Relaxed structures from a DFT study of these cases:
- an O vacancy near the interface of amorphous Al2O3 on amorphous In3GaZn2O8
- an O vacancy with 2 N in place of 2 O beside it near the interface of amorphous Al2O3 on amorphous In3GaZn2O8

They can include metastable forms and reference structures, such as a clean host or a free molecule. Learned potentials proposed many of the starting structures, and made any amorphous part.

A periodic cell (Al52Ga10In30N2O155Zn20, charge +1, net moment 1 μB), relaxed in r2SCAN:
269
Lattice="11 0 0 0 11 0 0 0 26.1985" pbc="T T T"
O 7.55 9.475 0.25
O 0.342 10.066 0.216
In 8.227 3.521 0.426
O 5.535 7.148 0.6
In 2.551 3.751 0.651
Zn 3.612 0.346 0.793
Zn 6.98 0.241 0.855
O 9.226 5.186 1.007
Ga 5.725 5.265 1.056
In 3.473 7.455 1.118
In 9.406 9.12 1.091
O 5.979 3.192 1.167
O 1.331 7.735 1.172
O 3.85 5.22 1.425
In 0.088 6.04 1.432
Zn 0.04 2.446 1.646
O 9.176 2.243 1.727
O 3.272 9.678 1.741
O 3.289 2.052 1.908
Zn 1.34 9.729 1.966
O 1.032 4 2.28
O 5.843 0.119 2.437
O 9.444 7.495 2.398
O 0.858 0.807 2.563
O 8.827 10.547 2.552
Zn 8.451 5.744 2.715
In 5.314 2.128 2.811
O 6.521 5.643 2.752
O 3.962 7.268 3.177
Zn 4.112 5.197 3.428
Ga 10.3 0.127 3.494
Ga 2.332 1.563 3.464
Zn 8.853 2.76 3.544
O 0.566 6.535 3.62
O 0.209 9.463 3.604
In 4.292 9.488 3.56
O 7.144 1.992 3.945
O 9.426 4.534 4.021
Ga 10.178 7.751 4.112
O 4.689 3.538 4.219
O 6.144 8.958 4.238
In 7.253 10.731 4.156
O 3.578 0.422 4.26
In 0.63 4.462 4.327
Zn 2.315 7.141 4.281
O 10.018 1.527 4.599
In 6.393 6.912 4.56
O 2.643 5.312 4.831
O 1.76 2.604 4.868
O 8.518 7.166 4.987
O 2.941 8.76 5.179
Zn 1.162 9.518 5.33
In 6.304 2.917 5.635
O 8.831 10.207 5.56
O 6.83 5.032 5.677
O 10.831 8.143 5.879
Zn 4.309 0.54 6.04
O 6.356 0.545 6.01
In 8.94 5.025 6.072
In 3.127 3.889 6.175
O 0.086 4.875 6.317
O 5.139 6.966 6.27
In 9.096 1.084 6.471
Zn 1.17 1.588 6.473
O 4.515 2.398 6.636
O 8.108 3 6.761
In 8.844 8.462 6.81
O 1.282 10.672 6.818
Zn 0.36 6.611 7.047
In 3.862 8.312 7.076
Zn 5.838 5.51 7.306
O 10.612 1.937 7.46
O 9.323 6.513 7.621
O 4.3 10.354 7.623
O 2.1 2.839 7.713
O 1.776 7.802 7.813
O 7.123 8.833 7.946
In 6.416 10.857 8.036
O 4.142 4.731 8.067
Ga 0.904 9.511 8.155
O 8.326 0.641 8.438
In 3.962 2.585 8.705
O 10.145 9.231 8.711
In 7.807 2.864 8.893
O 6.791 4.899 8.927
O 5.932 1.807 8.991
In 0.324 3.012 9.039
Zn 8.633 5.67 9.224
O 4.322 8.049 9.203
O 9.496 3.974 9.514
Zn 2.294 7.573 9.744
In 6.494 8.162 9.803
O 1.802 9.663 9.783
In 3.91 10.157 9.816
O 3.238 1.143 10.047
In 4.784 5.236 10.01
In 9.242 0.202 10.236
O 10.913 1.321 10.283
O 1.839 3.752 10.312
Ga 10.069 8.168 10.252
O 6.012 10.191 10.252
O 0.439 6.989 10.425
O 8.441 7.288 10.368
Zn 1.477 0.39 10.67
O 4.552 3.338 10.832
O 7.975 1.824 10.934
Zn 5.954 1.84 10.977
O 3.093 6.295 11.022
O 5.948 6.546 11.114
Ga 2.904 2.716 11.519
In 1.178 5.377 11.483
O 9.839 9.57 11.503
O 3.648 9.493 11.949
Zn 7.835 6.556 12.123
In 4.418 7.47 12.235
O 2.074 1.249 12.339
O 10.915 3.746 12.29
In 9.068 2.844 12.385
Zn 5.532 10.342 12.45
O 7.926 4.718 12.572
O 5.331 1.187 12.662
O 6.16 8.575 12.69
O 2.589 3.992 12.969
O 10.029 1.047 13.279
Ga 9.918 9.065 13.307
O 8.65 7.707 13.498
Ga 0.802 1.19 13.623
Al 0.937 3.968 13.673
O 0.591 8.364 13.716
In 2.486 9.377 13.669
O 0.712 5.65 13.838
O 3.417 7.454 13.995
O 5.509 3.763 14.086
Al 7.206 4.271 14.094
Ga 6.042 1.892 14.195
N 7.86 2.537 14.304
Zn 3.79 4.431 14.386
In 7.077 8.637 14.528
O 1.388 10.826 14.648
O 6.421 10.577 14.705
O 0.911 2.662 14.762
Al 0.673 7.003 14.872
O 9.386 9.91 14.913
In 9.08 1.084 15.249
N 7.351 5.631 15.366
Al 3.618 7.561 15.838
O 3.114 9.304 15.756
O 4.058 5.73 15.92
O 10.239 7.258 15.895
O 5.681 7.657 15.934
O 5.31 1.582 15.962
O 1.891 6.779 16.116
O 2.989 3.498 16.266
Al 8.711 6.481 16.331
Al 9.855 8.977 16.344
Al 1.898 10.462 16.341
Al 6.166 0.069 16.362
Al 5.755 5.819 16.432
Al 1.193 2.572 16.538
O 10.371 2.036 16.729
Al 2.329 5.146 16.725
O 8.183 8.236 16.729
O 7.862 0.3 16.884
O 2.074 1.106 16.926
Al 4.527 2.835 16.967
O 0.629 4.26 17.044
O 0.338 9.708 16.999
O 5.726 4.152 17.249
O 8.879 5.083 17.398
O 5.512 9.797 17.398
Al 9.804 3.538 17.478
Al 6.53 8.248 17.518
O 8.054 2.83 17.886
O 3.866 7.691 17.868
O 6.665 6.385 17.969
Al 7.269 4.386 18.122
O 2.617 10.219 18.24
Al 7.924 1.179 18.413
Al 4.103 9.352 18.365
O 4.198 2.021 18.478
O 2.532 5.28 18.467
Al 0.862 9.606 18.736
Al 2.54 1.113 18.76
O 1.422 2.564 18.841
Al 2.728 6.93 18.99
Al 1.11 4.353 19.145
O 6.449 0.574 19.184
O 10.19 3.48 19.248
O 1.344 7.969 19.183
O 6.819 8.524 19.262
O 10.171 9.081 19.315
O 9.34 0.861 19.423
O 0.017 5.735 19.447
O 0.816 0.207 19.592
Al 10.888 1.832 19.591
Al 7.209 6.792 19.726
O 7.519 4.741 19.864
Al 10.674 7.422 19.937
Al 5.066 1.534 19.997
Al 9.43 5.027 20.031
O 8.924 6.804 20.037
O 4.524 9.338 20.155
Al 6.362 9.975 20.327
Al 9.473 10.327 20.312
O 3.35 0.869 20.432
O 3.431 6.761 20.587
O 1.817 4.318 20.938
O 5.919 6.373 20.878
O 5.918 2.826 20.979
O 7.958 10.197 21.097
O 0.427 1.901 21.318
Al 4.821 7.75 21.341
O 5.558 0.353 21.411
Al 6.107 4.623 21.352
Al 0.946 0.189 21.518
Al 3.778 10.457 21.518
O 0.147 7.406 21.648
O 2.054 9.811 21.556
O 9.832 4.635 21.69
Al 2.931 5.493 21.692
O 10.403 10.398 21.778
O 6.167 8.77 21.98
Al 1.356 3.095 22.132
O 4.349 4.553 22.219
Al 6.498 1.662 22.331
Al 1.685 8.158 22.423
Al 0.109 5.755 22.59
O 3.612 8.301 22.596
O 8.157 2.277 22.71
Al 7.536 9.568 22.695
O 7.167 4.848 22.84
O 1.889 6.311 22.851
O 2.75 2.403 23.022
Al 8.788 4.066 23.005
O 3.964 10.908 23.323
O 0.639 4.054 23.374
O 1.009 0.411 23.457
Al 4.128 3.385 23.537
O 8.959 8.893 23.508
Al 10.428 9.994 23.477
O 7.009 0.079 23.586
O 5.571 2.376 23.703
O 9.816 5.882 23.826
Al 2.64 0.856 23.913
O 0.723 8.799 23.881
O 4.981 6.441 24.023
Al 6.519 5.758 24.245
Al 4.12 7.904 24.228
Al 8.531 1.504 24.294
Al 5.394 10.797 24.382
Al 9.219 7.371 24.462
O 9.82 0.324 24.598
O 9.318 3.347 24.621
O 5.365 9.088 24.826
O 7.52 7.105 24.861
Al 0.038 3.867 25
O 3.987 3.384 25.312
Al 0.516 0.616 25.398
O 2.793 8.039 25.357
O 2.331 0.627 25.587
Al 5.664 2.577 25.614
O 6.552 4.595 25.576
Al 1 8.402 25.646
O 7.441 1.778 25.678
O 10.243 7.77 25.829
Al 6.524 8.21 25.846
O 5.168 0.762 25.851
O 0.441 2.344 25.883
O 1 4.973 25.982

A periodic cell (Al52Ga10In30N2O155Zn20, charge +1, net moment 1 μB), relaxed in r2SCAN:
269
Lattice="11 0 0 0 11 0 0 0 26.1985" pbc="T T T"
O 0.342 10.102 0.204
O 7.541 9.453 0.259
In 8.24 3.5 0.372
In 2.528 3.771 0.615
O 5.54 7.117 0.559
Zn 6.93 0.216 0.839
Zn 3.557 0.38 0.769
Ga 5.723 5.243 1.045
O 9.231 5.177 0.965
In 3.484 7.46 1.106
In 9.407 9.144 1.107
O 5.964 3.189 1.163
O 1.346 7.76 1.171
O 3.846 5.221 1.414
In 0.091 6.061 1.41
Zn 0.033 2.472 1.609
O 9.168 2.252 1.714
O 3.279 9.707 1.723
O 3.295 2.079 1.89
Zn 1.344 9.751 1.949
O 1.028 4.018 2.262
O 9.455 7.491 2.395
O 5.859 0.121 2.455
O 0.865 0.833 2.556
O 8.847 10.561 2.568
O 6.527 5.654 2.741
Zn 8.458 5.736 2.674
In 5.313 2.133 2.823
O 4.002 7.293 3.153
Ga 2.345 1.582 3.44
Zn 4.146 5.22 3.41
Ga 10.32 0.149 3.508
Zn 8.871 2.784 3.527
In 4.335 9.527 3.523
O 0.603 6.556 3.606
O 0.228 9.482 3.591
O 7.158 2.018 3.933
O 9.45 4.561 4.002
Ga 10.207 7.76 4.099
O 3.635 0.477 4.237
O 4.715 3.566 4.233
In 7.291 10.752 4.16
In 0.662 4.487 4.309
Zn 2.358 7.169 4.264
O 6.17 8.986 4.254
O 10.031 1.561 4.6
In 6.429 6.939 4.557
O 1.797 2.63 4.845
O 2.676 5.341 4.822
O 8.552 7.194 4.995
O 3.004 8.79 5.15
Zn 1.214 9.523 5.298
In 6.364 2.938 5.641
O 8.887 10.233 5.554
O 6.866 5.053 5.67
O 10.885 8.159 5.856
Zn 4.36 0.564 6.027
O 6.436 0.593 6.024
In 8.979 5.066 6.048
In 3.2 3.894 6.126
O 0.125 4.881 6.308
O 5.186 6.997 6.285
Zn 1.237 1.592 6.429
In 9.114 1.105 6.48
O 4.574 2.414 6.641
O 8.175 3.038 6.783
In 8.911 8.496 6.814
O 1.416 10.685 6.772
Zn 0.425 6.634 7.014
In 3.933 8.38 7.066
Zn 5.887 5.534 7.302
O 10.695 1.827 7.469
O 9.395 6.537 7.595
O 4.354 10.408 7.616
O 2.148 2.872 7.676
O 1.853 7.842 7.778
O 7.176 8.881 7.919
In 6.476 10.915 8.049
O 4.212 4.742 8.084
Ga 0.99 9.564 8.128
O 8.388 0.697 8.494
In 3.997 2.616 8.706
O 10.239 9.257 8.664
In 7.859 2.906 8.926
O 6.887 4.921 8.908
O 5.974 1.871 9.01
In 0.361 3.015 8.963
Zn 8.721 5.715 9.197
O 4.373 8.152 9.248
O 9.586 4.018 9.551
Zn 2.376 7.607 9.688
In 6.583 8.276 9.808
O 1.866 9.732 9.769
In 3.983 10.231 9.844
In 4.932 5.209 10.012
O 3.282 1.195 10.078
Ga 10.183 8.248 10.233
O 6.086 10.308 10.186
In 9.281 0.304 10.332
O 10.951 1.428 10.347
O 1.849 3.682 10.302
O 8.546 7.379 10.29
O 0.541 7.044 10.41
Zn 1.508 0.449 10.67
O 4.609 3.354 10.878
O 3.175 6.289 10.945
Zn 6 1.758 10.998
O 8.02 1.923 10.977
O 6.045 6.601 11.037
In 1.26 5.346 11.339
O 10.024 9.645 11.512
Ga 2.965 2.746 11.551
Zn 7.945 6.588 11.992
O 3.647 9.562 12.002
In 4.462 7.57 12.059
O 2.077 1.323 12.368
In 9.127 3.023 12.4
O 7.912 4.773 12.465
O 10.887 4.273 12.579
O 6.165 8.637 12.588
O 5.354 1.279 12.753
O 2.598 4.157 12.914
Zn 5.505 10.406 12.892
O 10.009 1.23 13.241
O 8.706 7.759 13.325
Ga 9.971 9.057 13.313
Ga 0.79 1.189 13.639
In 2.384 9.273 13.577
O 0.6 8.111 13.707
Al 1.075 4.034 13.836
O 3.526 7.233 13.897
O 5.489 4.085 14.094
Al 7.221 4.506 14.056
Zn 3.862 5.089 14.098
Ga 5.967 2.235 14.198
N 7.821 2.731 14.32
In 6.963 8.236 14.468
O 1.256 10.701 14.559
O 6.287 10.229 14.747
O 0.926 2.615 14.78
O 1.189 5.375 14.894
O 9.446 9.976 14.86
N 7.509 6.107 14.973
Al 0.687 7.028 15.131
In 9.007 1.175 15.2
O 3.169 9.345 15.567
Al 3.587 7.599 15.723
O 5.272 1.648 15.897
O 3.821 5.752 15.986
O 10.169 7.296 15.95
O 5.516 7.585 16.09
Al 6.056 0.042 16.265
Al 9.776 9.043 16.323
Al 1.862 10.387 16.269
O 2.824 3.468 16.403
Al 8.638 6.527 16.387
O 1.905 7.178 16.371
Al 1.163 2.55 16.603
Al 2.107 5.18 16.574
O 10.287 2.022 16.722
O 7.747 0.331 16.792
O 8.143 8.308 16.758
O 2.001 1.009 16.896
Al 4.388 2.861 16.965
O 0.298 9.687 16.971
Al 5.127 6.043 17.128
O 0.467 4.227 17.162
O 5.508 4.268 17.425
O 8.757 5.063 17.35
O 5.438 9.82 17.421
Al 9.716 3.531 17.479
Al 6.527 8.337 17.519
O 7.927 2.824 17.868
O 6.671 6.413 18.015
Al 7.18 4.4 18.111
O 4.038 7.5 18.063
O 2.601 10.069 18.163
Al 7.854 1.154 18.36
O 4.152 1.925 18.433
O 2.428 5.276 18.375
Al 4.103 9.261 18.428
Al 2.486 1.029 18.72
Al 0.822 9.545 18.693
O 1.357 2.501 18.781
Al 2.643 6.865 19.006
Al 1.036 4.321 19.064
O 6.431 0.535 19.215
O 1.306 7.94 19.225
O 10.084 3.428 19.269
O 6.808 8.55 19.273
O 10.13 9.036 19.302
O 9.294 0.795 19.35
O 0.809 0.154 19.54
Al 10.831 1.786 19.542
O 10.95 5.696 19.471
Al 7.188 6.822 19.762
O 7.47 4.713 19.87
Al 5.014 1.479 19.961
Al 10.635 7.389 19.963
Al 9.373 4.989 20.065
O 8.885 6.784 20.091
O 4.499 9.291 20.195
Al 9.425 10.287 20.291
O 3.311 0.79 20.398
Al 6.34 9.962 20.362
O 3.378 6.715 20.598
O 5.852 2.787 20.948
O 1.79 4.269 20.886
O 5.873 6.35 20.858
O 7.934 10.188 21.13
O 0.395 1.855 21.268
Al 6.064 4.592 21.316
O 5.504 0.312 21.427
Al 4.782 7.708 21.358
Al 0.922 0.148 21.469
Al 3.737 10.404 21.536
O 2.019 9.771 21.555
O 9.756 4.634 21.744
Al 2.889 5.434 21.678
O 0.117 7.366 21.67
O 10.382 10.361 21.745
O 6.161 8.721 21.986
Al 1.33 3.049 22.085
O 4.322 4.519 22.203
Al 6.425 1.634 22.288
Al 1.664 8.116 22.427
Al 0.107 5.719 22.611
O 3.591 8.296 22.598
O 8.103 2.171 22.658
Al 7.531 9.512 22.714
O 7.128 4.784 22.811
O 1.885 6.277 22.847
Al 8.688 3.894 22.932
O 2.735 2.358 22.969
O 0.644 4.013 23.333
O 3.923 10.873 23.342
O 0.966 0.387 23.435
Al 4.099 3.346 23.512
O 8.971 8.856 23.508
Al 10.436 9.981 23.457
O 7.003 0.031 23.618
O 5.544 2.332 23.687
Al 2.593 0.838 23.892
O 0.719 8.779 23.883
O 9.998 5.878 23.981
O 5.001 6.442 23.967
Al 6.521 5.727 24.218
Al 4.122 7.889 24.221
Al 8.419 1.369 24.259
Al 5.364 10.778 24.388
Al 9.264 7.351 24.492
O 9.782 0.294 24.578
O 9.249 3.347 24.558
O 7.545 7.064 24.837
O 5.375 9.066 24.817
Al 10.952 3.984 24.942
O 3.97 3.376 25.285
Al 0.458 0.668 25.381
O 2.8 8.043 25.352
O 6.532 4.56 25.549
O 2.278 0.705 25.573
Al 5.642 2.576 25.61
Al 1.003 8.424 25.649
O 7.408 1.75 25.672
O 0.351 2.405 25.838
Al 6.544 8.179 25.822
O 5.139 0.75 25.852
O 10.243 7.804 25.871
O 1.003 5 25.96

A periodic cell (Al52Ga10In30N2O155Zn20, charge +1, net moment 1 μB), relaxed in r2SCAN:
269
Lattice="11 0 0 0 11 0 0 0 26.1985" pbc="T T T"
O 0.376 10.124 0.198
In 8.304 3.494 0.317
O 7.537 9.442 0.255
In 2.53 3.751 0.592
O 5.577 7.099 0.612
Zn 6.923 0.203 0.848
Zn 3.579 0.373 0.773
O 9.261 5.178 0.977
Ga 5.733 5.209 1.056
In 3.504 7.438 1.102
In 9.405 9.156 1.111
O 5.958 3.165 1.164
O 1.36 7.768 1.192
O 3.85 5.2 1.417
In 0.109 6.068 1.422
Zn 0.035 2.498 1.578
O 9.173 2.259 1.717
O 3.281 9.701 1.722
O 3.29 2.072 1.901
Zn 1.343 9.759 1.948
O 1.033 4.022 2.277
O 9.415 7.507 2.411
O 5.839 0.112 2.462
O 0.847 0.845 2.548
O 8.821 10.573 2.565
Zn 8.451 5.731 2.66
In 5.305 2.131 2.819
O 6.526 5.609 2.765
O 3.991 7.269 3.164
Ga 2.326 1.584 3.44
Zn 4.095 5.184 3.404
Ga 10.306 0.173 3.479
Zn 8.844 2.778 3.521
In 4.311 9.514 3.527
O 0.559 6.555 3.623
O 0.195 9.492 3.588
O 7.139 2.005 3.949
O 9.418 4.551 4.014
Ga 10.162 7.765 4.108
O 3.586 0.451 4.247
O 4.675 3.54 4.246
Zn 2.325 7.151 4.237
In 7.261 10.739 4.162
In 0.618 4.476 4.315
O 6.139 8.972 4.272
In 6.38 6.911 4.538
O 9.998 1.546 4.618
O 2.633 5.326 4.825
O 1.753 2.61 4.857
O 8.504 7.173 5.011
O 2.953 8.767 5.141
Zn 1.17 9.518 5.29
O 8.822 10.211 5.577
In 6.326 2.919 5.65
O 6.822 5.025 5.691
O 10.827 8.16 5.874
Zn 4.32 0.557 6.023
O 6.392 0.589 6.035
In 3.153 3.868 6.119
In 8.929 5.066 6.05
O 0.069 4.865 6.323
O 5.154 6.975 6.277
Zn 1.179 1.563 6.432
In 9.064 1.085 6.484
O 4.531 2.402 6.66
O 8.143 3.02 6.803
In 8.84 8.473 6.814
O 1.379 10.653 6.781
Zn 0.367 6.618 7.023
In 3.859 8.331 7.037
Zn 5.832 5.511 7.311
O 10.655 1.72 7.528
O 9.332 6.528 7.628
O 4.317 10.375 7.6
O 2.087 2.859 7.67
O 1.773 7.821 7.798
O 7.123 8.889 7.944
O 4.154 4.733 8.1
Ga 0.892 9.535 8.119
In 6.408 10.91 8.061
O 8.317 0.668 8.499
In 3.936 2.615 8.713
O 10.146 9.267 8.721
In 7.808 2.886 8.928
O 6.817 4.925 8.947
O 5.917 1.851 9.033
In 0.307 2.988 8.966
Zn 8.665 5.694 9.237
O 4.306 8.084 9.175
O 9.532 3.989 9.575
Zn 2.319 7.601 9.719
In 6.498 8.198 9.769
O 1.766 9.726 9.756
In 3.86 10.18 9.755
In 4.844 5.253 10.025
O 3.231 1.169 10.055
In 9.258 0.241 10.298
O 1.795 3.67 10.294
Ga 10.102 8.212 10.269
O 5.945 10.202 10.273
O 10.882 1.431 10.409
O 0.481 7.032 10.427
O 8.469 7.335 10.362
Zn 1.458 0.445 10.681
O 4.545 3.383 10.893
Zn 5.966 1.911 11.023
O 7.976 1.877 10.967
O 3.126 6.297 10.988
O 5.975 6.63 11.102
In 1.204 5.333 11.341
Ga 2.908 2.747 11.556
O 9.935 9.584 11.572
O 3.517 9.458 11.94
Zn 7.843 6.57 12.104
In 4.433 7.516 12.214
In 9.121 2.989 12.336
Zn 5.363 10.38 12.344
O 2.056 1.317 12.358
O 7.863 4.714 12.471
O 10.813 4.294 12.588
O 5.245 1.228 12.67
O 6.054 8.691 12.788
O 2.493 4.162 12.89
O 10.008 1.262 13.288
Ga 9.92 8.965 13.372
O 8.56 7.729 13.476
Ga 0.797 1.194 13.654
In 2.352 9.192 13.656
O 0.509 8.071 13.85
Al 0.986 4.07 13.861
Zn 3.61 5.22 14.043
O 3.372 7.28 13.97
Al 7.194 4.361 14.054
Ga 6.142 1.545 14.23
N 7.7 2.585 14.241
O 5.476 4.784 14.218
In 7.051 8.691 14.582
O 1.249 10.699 14.559
O 0.929 2.633 14.776
O 6.443 10.694 14.78
O 1.174 5.396 14.925
O 9.367 9.951 14.88
In 9.046 1.197 15.245
Al 0.615 7.013 15.312
N 7.565 5.605 15.404
O 3.12 9.327 15.648
Al 5.652 5.599 15.891
O 5.616 7.553 15.855
O 5.292 1.631 15.965
O 3.856 5.78 15.983
Al 3.614 7.603 15.98
O 10.107 7.33 16.162
Al 1.847 10.434 16.28
O 2.868 3.48 16.383
Al 9.717 9.088 16.408
Al 6.155 0.134 16.487
O 1.883 7.114 16.512
Al 1.196 2.59 16.589
Al 2.198 5.18 16.622
Al 8.542 6.559 16.646
O 10.319 2.054 16.722
O 7.998 8.403 16.671
O 7.883 0.345 16.901
O 2.019 1.06 16.878
Al 4.448 2.903 16.937
O 0.279 9.751 16.985
O 5.69 4.22 17.138
O 0.53 4.226 17.2
O 5.447 9.798 17.361
Al 9.782 3.539 17.548
O 8.913 5.083 17.549
Al 6.345 8.16 17.506
O 7.982 2.863 17.902
O 6.91 6.433 17.941
O 4.004 7.74 17.923
Al 7.217 4.466 18.079
O 2.588 10.195 18.204
Al 7.923 1.218 18.439
O 4.186 2.007 18.433
O 2.488 5.284 18.409
Al 4.097 9.405 18.429
Al 2.524 1.093 18.711
Al 0.829 9.591 18.709
O 1.389 2.507 18.827
Al 2.704 6.936 18.88
Al 1.102 4.345 19.093
O 6.426 0.557 19.157
O 1.339 7.987 19.221
O 6.738 8.53 19.249
O 10.139 3.434 19.331
O 10.132 9.058 19.282
O 9.32 0.851 19.449
O 0.011 5.709 19.525
O 0.784 0.161 19.615
Al 10.879 1.811 19.62
Al 7.226 6.83 19.728
Al 5.041 1.531 19.946
O 7.466 4.741 19.872
Al 9.4 5.017 20.047
Al 10.679 7.41 19.957
O 8.924 6.812 20.082
O 4.506 9.37 20.19
Al 6.359 9.964 20.339
Al 9.477 10.305 20.311
O 3.355 0.848 20.388
O 3.434 6.766 20.498
O 5.886 2.828 20.927
O 1.855 4.264 20.873
O 5.919 6.396 20.864
O 7.96 10.158 21.101
O 0.433 1.875 21.337
Al 6.101 4.641 21.291
Al 4.796 7.75 21.294
O 5.558 0.359 21.414
Al 0.933 0.163 21.527
Al 3.773 10.476 21.526
Al 2.941 5.48 21.586
O 2.07 9.816 21.595
O 0.131 7.424 21.674
O 9.748 4.678 21.759
O 10.398 10.364 21.79
O 6.151 8.759 21.978
Al 1.397 3.079 22.098
O 4.356 4.561 22.174
Al 6.422 1.704 22.264
Al 1.7 8.135 22.417
Al 0.144 5.75 22.578
O 3.622 8.249 22.593
O 8.118 2.134 22.686
Al 7.557 9.481 22.686
O 7.143 4.769 22.812
O 1.926 6.294 22.768
Al 8.699 3.862 22.918
O 2.79 2.379 22.978
O 0.696 4.057 23.317
O 3.961 10.886 23.341
O 1.003 0.403 23.48
Al 4.133 3.407 23.508
O 8.986 8.831 23.509
Al 10.45 9.95 23.488
O 7.032 10.965 23.648
O 5.572 2.369 23.682
Al 2.641 0.868 23.912
O 0.753 8.777 23.896
O 10.144 5.929 24.028
O 5.009 6.376 24.073
Al 8.351 1.217 24.24
Al 6.553 5.693 24.234
Al 4.129 7.834 24.215
Al 5.383 10.724 24.395
Al 9.298 7.345 24.509
O 9.793 0.273 24.587
O 9.276 3.474 24.557
O 7.579 7.034 24.847
O 5.375 9.018 24.825
Al 10.965 4.102 24.907
O 3.998 3.388 25.285
Al 0.483 0.706 25.363
O 2.814 8.018 25.359
O 2.31 0.764 25.594
Al 5.665 2.573 25.605
O 6.57 4.533 25.57
O 7.432 1.736 25.663
Al 1.025 8.431 25.661
O 5.163 0.732 25.84
O 0.359 2.456 25.816
Al 6.556 8.144 25.828
O 10.254 7.833 25.895
O 1.047 5.037 25.977
